Relaxed structures: Pm-3m Fe4N(110) on Im-3m W(110)

2 cells of Fe4N(110) on 6 of W(110), with [1-10] along [1-1-1]; the film is strained by +2.1% and +2.1% in the plane and −2.3% along its normal. The learned potential PET-MAD placed the film on the substrate, for up to three pairs of terminations. DFT then relaxed up to 6 Å on each side of the interface, with the rest of the substrate held and the rest of the film rigid, and the same atoms of each slab alone.

The interface (40 Fe, 10 N and 36 W atoms), relaxed in r2SCAN+rVV10:
86
Lattice="-5.4713 0 0 0 -7.7376 0 0 0 38.4" pbc="T T F"
W -4.559 -6.445 6.767
W -1.823 -6.445 6.767
W -5.47 -3.866 6.767
W -2.735 -3.866 6.767
W -3.647 -1.287 6.767
W -0.911 -1.287 6.767
W -5.47 -7.736 8.918
W -2.734 -7.736 8.918
W -3.646 -5.157 8.918
W -0.911 -5.157 8.918
W -4.558 -2.578 8.918
W -1.823 -2.578 8.918
W -4.559 -6.448 11.146
W -1.824 -6.448 11.146
W -2.736 -3.869 11.146
W 0 -3.869 11.146
W -3.647 -1.29 11.146
W -0.912 -1.29 11.146
W -3.645 -5.163 13.377
W -0.911 -5.163 13.382
W -4.559 -2.578 13.382
W -1.824 -2.577 13.377
W -5.47 -0.002 13.382
W -2.735 -0.002 13.385
W -4.553 -6.455 15.627
W -1.811 -6.456 15.619
W -5.469 -3.872 15.595
W -2.734 -3.871 15.601
W -3.656 -1.288 15.619
W -0.913 -1.289 15.627
W -3.592 -5.137 17.805
W -0.854 -5.132 17.836
W -4.61 -2.614 17.839
W -1.872 -2.609 17.804
W -5.467 -0.005 17.892
W -2.732 -0.005 17.86
Fe -1.585 -6.449 19.768
Fe -3.856 -1.307 19.768
Fe -4.379 -6.221 19.91
Fe -1.063 -1.53 19.903
Fe -5.461 -3.879 20.088
Fe -2.723 -3.874 20.126
N -2.785 -5.751 21.029
N -2.646 -2 21.03
Fe -5.456 -0.01 21.345
Fe -2.723 -0.009 21.456
Fe -1.366 -5.643 22.321
Fe -4.05 -2.094 22.333
Fe -4.033 -5.675 22.417
Fe -1.387 -2.069 22.416
N -5.46 -5.786 23.649
Fe -5.439 -3.865 23.691
Fe -2.705 -3.869 23.747
N -5.428 -1.945 23.65
Fe -5.442 -7.735 23.783
Fe -2.703 -7.736 23.828
Fe -4.073 -5.798 24.978
Fe -1.338 -5.798 24.978
Fe -4.073 -1.929 24.978
Fe -1.338 -1.929 24.978
Fe -5.441 -7.733 26.287
Fe -2.706 -7.733 26.287
N -2.706 -5.798 26.287
Fe -5.441 -3.864 26.287
Fe -2.706 -3.864 26.287
N -2.706 -1.929 26.287
Fe -4.073 -5.798 27.596
Fe -1.338 -5.798 27.596
Fe -4.073 -1.929 27.596
Fe -1.338 -1.929 27.596
Fe -5.441 -7.733 28.905
Fe -2.706 -7.733 28.905
N -5.441 -5.798 28.905
Fe -5.441 -3.864 28.905
Fe -2.706 -3.864 28.905
N -5.441 -1.929 28.905
Fe -4.073 -5.798 30.213
Fe -1.338 -5.798 30.213
Fe -4.073 -1.929 30.213
Fe -1.338 -1.929 30.213
Fe -5.441 -7.733 31.522
Fe -2.706 -7.733 31.522
N -2.706 -5.798 31.522
Fe -5.441 -3.864 31.522
Fe -2.706 -3.864 31.522
N -2.706 -1.929 31.522

The strained slab of Pm-3m Fe4N(110) alone (40 Fe and 10 N atoms), relaxed in r2SCAN+rVV10:
50
Lattice="-5.4713 0 0 0 -7.7376 0 0 0 25.6" pbc="T T F"
Fe -4.42 -5.294 7.144
Fe -1.275 -5.294 7.147
Fe -4.42 -1.425 7.144
Fe -1.275 -1.425 7.147
N -2.848 -5.294 8.184
N -2.848 -1.425 8.184
Fe -0.112 -7.228 8.316
Fe -0.112 -3.359 8.316
Fe -2.848 -7.228 8.377
Fe -2.848 -3.359 8.377
Fe -4.201 -5.293 9.579
Fe -1.498 -5.294 9.581
Fe -4.201 -1.425 9.579
Fe -1.498 -1.425 9.581
Fe -2.85 -7.228 10.87
Fe -0.114 -7.228 10.874
N -0.114 -5.293 10.859
Fe -2.85 -3.359 10.87
Fe -0.114 -3.359 10.874
N -0.114 -1.425 10.859
Fe -4.217 -5.293 12.146
Fe -1.482 -5.293 12.146
Fe -4.217 -1.425 12.146
Fe -1.482 -1.425 12.146
Fe -2.85 -7.228 13.454
Fe -0.114 -7.228 13.454
N -2.85 -5.293 13.454
Fe -2.85 -3.359 13.454
Fe -0.114 -3.359 13.454
N -2.85 -1.425 13.454
Fe -4.217 -5.293 14.763
Fe -1.482 -5.293 14.763
Fe -4.217 -1.425 14.763
Fe -1.482 -1.425 14.763
Fe -2.85 -7.228 16.072
Fe -0.114 -7.228 16.072
N -0.114 -5.293 16.072
Fe -2.85 -3.359 16.072
Fe -0.114 -3.359 16.072
N -0.114 -1.425 16.072
Fe -4.217 -5.293 17.381
Fe -1.482 -5.293 17.381
Fe -4.217 -1.425 17.381
Fe -1.482 -1.425 17.381
Fe -2.85 -7.228 18.69
Fe -0.114 -7.228 18.69
N -2.85 -5.293 18.69
Fe -2.85 -3.359 18.69
Fe -0.114 -3.359 18.69
N -2.85 -1.425 18.69

The interface (40 Fe, 10 N and 36 W atoms), relaxed in r2SCAN+rVV10:
86
Lattice="-5.4713 0 0 0 -7.7376 0 0 0 38.4" pbc="T T F"
W -4.559 -6.445 6.764
W -1.823 -6.445 6.764
W -5.47 -3.866 6.764
W -2.735 -3.866 6.764
W -3.647 -1.287 6.764
W -0.911 -1.287 6.764
W -5.47 -7.736 8.915
W -2.734 -7.736 8.915
W -3.646 -5.157 8.915
W -0.911 -5.157 8.915
W -4.558 -2.578 8.915
W -1.823 -2.578 8.915
W -4.559 -6.448 11.143
W -1.824 -6.448 11.143
W -2.736 -3.869 11.143
W 0 -3.869 11.143
W -3.647 -1.29 11.143
W -0.912 -1.29 11.143
W -2.742 -7.727 13.375
W -0.006 -7.729 13.372
W -3.649 -5.157 13.386
W -0.912 -5.16 13.386
W -4.556 -2.587 13.372
W -1.82 -2.59 13.374
W -4.582 -6.432 15.642
W -1.849 -6.426 15.649
W -5.452 -3.885 15.644
W -2.714 -3.892 15.65
W -3.643 -1.299 15.561
W -0.921 -1.28 15.56
W -0.054 -0.036 17.75
W -4.513 -2.542 17.753
W -1.698 -2.524 17.784
W -2.865 -0.056 17.785
W -3.654 -5.151 17.992
W -0.91 -5.17 17.994
N -2.289 -1.296 19.413
N -2.289 -5.162 19.652
Fe -4.822 -6.8 19.844
Fe -5.199 -3.541 19.837
Fe -1.911 -7.032 19.933
Fe -2.648 -3.295 19.932
Fe -0.783 -1.419 20.613
Fe -3.744 -1.165 20.671
Fe -3.612 -5.21 21.079
Fe -0.963 -5.108 21.068
N -5.038 -1.301 22.135
Fe -5.101 -7.126 22.288
Fe -2.328 -7.143 22.349
N -5.035 -5.168 22.311
Fe -4.98 -3.212 22.296
Fe -2.272 -3.192 22.354
Fe -3.669 -1.286 23.483
Fe -0.951 -1.32 23.476
Fe -3.702 -5.192 23.624
Fe -0.915 -5.161 23.619
Fe -5.045 -7.11 24.843
Fe -2.31 -7.11 24.843
N -2.31 -5.175 24.843
Fe -5.045 -3.241 24.843
Fe -2.31 -3.241 24.843
N -2.31 -1.306 24.843
Fe -3.678 -5.175 26.152
Fe -0.942 -5.175 26.152
Fe -3.678 -1.306 26.152
Fe -0.942 -1.306 26.152
Fe -5.045 -7.11 27.461
Fe -2.31 -7.11 27.461
N -5.045 -5.175 27.461
Fe -5.045 -3.241 27.461
Fe -2.31 -3.241 27.461
N -5.045 -1.306 27.461
Fe -3.678 -5.175 28.77
Fe -0.942 -5.175 28.77
Fe -3.678 -1.306 28.77
Fe -0.942 -1.306 28.77
Fe -5.045 -7.11 30.079
Fe -2.31 -7.11 30.079
N -2.31 -5.175 30.079
Fe -5.045 -3.241 30.079
Fe -2.31 -3.241 30.079
N -2.31 -1.306 30.079
Fe -3.678 -5.175 31.388
Fe -0.942 -5.175 31.388
Fe -3.678 -1.306 31.388
Fe -0.942 -1.306 31.388

The strained slab of Pm-3m Fe4N(110) alone (40 Fe and 10 N atoms), relaxed in r2SCAN+rVV10:
50
Lattice="-5.4713 0 0 0 -7.7376 0 0 0 25.6" pbc="T T F"
N -2.289 -5.149 6.899
N -2.289 -1.28 6.899
Fe -2.32 -7.083 6.969
Fe -2.32 -3.214 6.969
Fe -5.045 -7.083 7.309
Fe -5.045 -3.214 7.309
Fe -3.671 -5.149 8.163
Fe -0.925 -5.149 8.186
Fe -3.671 -1.28 8.163
Fe -0.925 -1.28 8.186
Fe -2.279 -7.083 9.473
N -5.019 -5.149 9.535
Fe -2.279 -3.214 9.473
N -5.019 -1.28 9.535
Fe -5.013 -7.083 9.618
Fe -5.013 -3.214 9.618
Fe -3.636 -5.149 10.829
Fe -0.912 -5.149 10.846
Fe -3.635 -1.28 10.829
Fe -0.912 -1.28 10.846
Fe -5.017 -7.083 12.146
Fe -2.281 -7.083 12.146
N -2.281 -5.149 12.146
Fe -5.017 -3.214 12.146
Fe -2.281 -3.214 12.146
N -2.281 -1.28 12.146
Fe -3.649 -5.149 13.454
Fe -0.914 -5.149 13.454
Fe -3.649 -1.28 13.454
Fe -0.914 -1.28 13.454
Fe -5.017 -7.083 14.763
Fe -2.281 -7.083 14.763
N -5.017 -5.149 14.763
Fe -5.017 -3.214 14.763
Fe -2.281 -3.214 14.763
N -5.017 -1.28 14.763
Fe -3.649 -5.149 16.072
Fe -0.914 -5.149 16.072
Fe -3.649 -1.28 16.072
Fe -0.914 -1.28 16.072
Fe -5.017 -7.083 17.381
Fe -2.281 -7.083 17.381
N -2.281 -5.149 17.381
Fe -5.017 -3.214 17.381
Fe -2.281 -3.214 17.381
N -2.281 -1.28 17.381
Fe -3.649 -5.149 18.69
Fe -0.914 -5.149 18.69
Fe -3.649 -1.28 18.69
Fe -0.914 -1.28 18.69
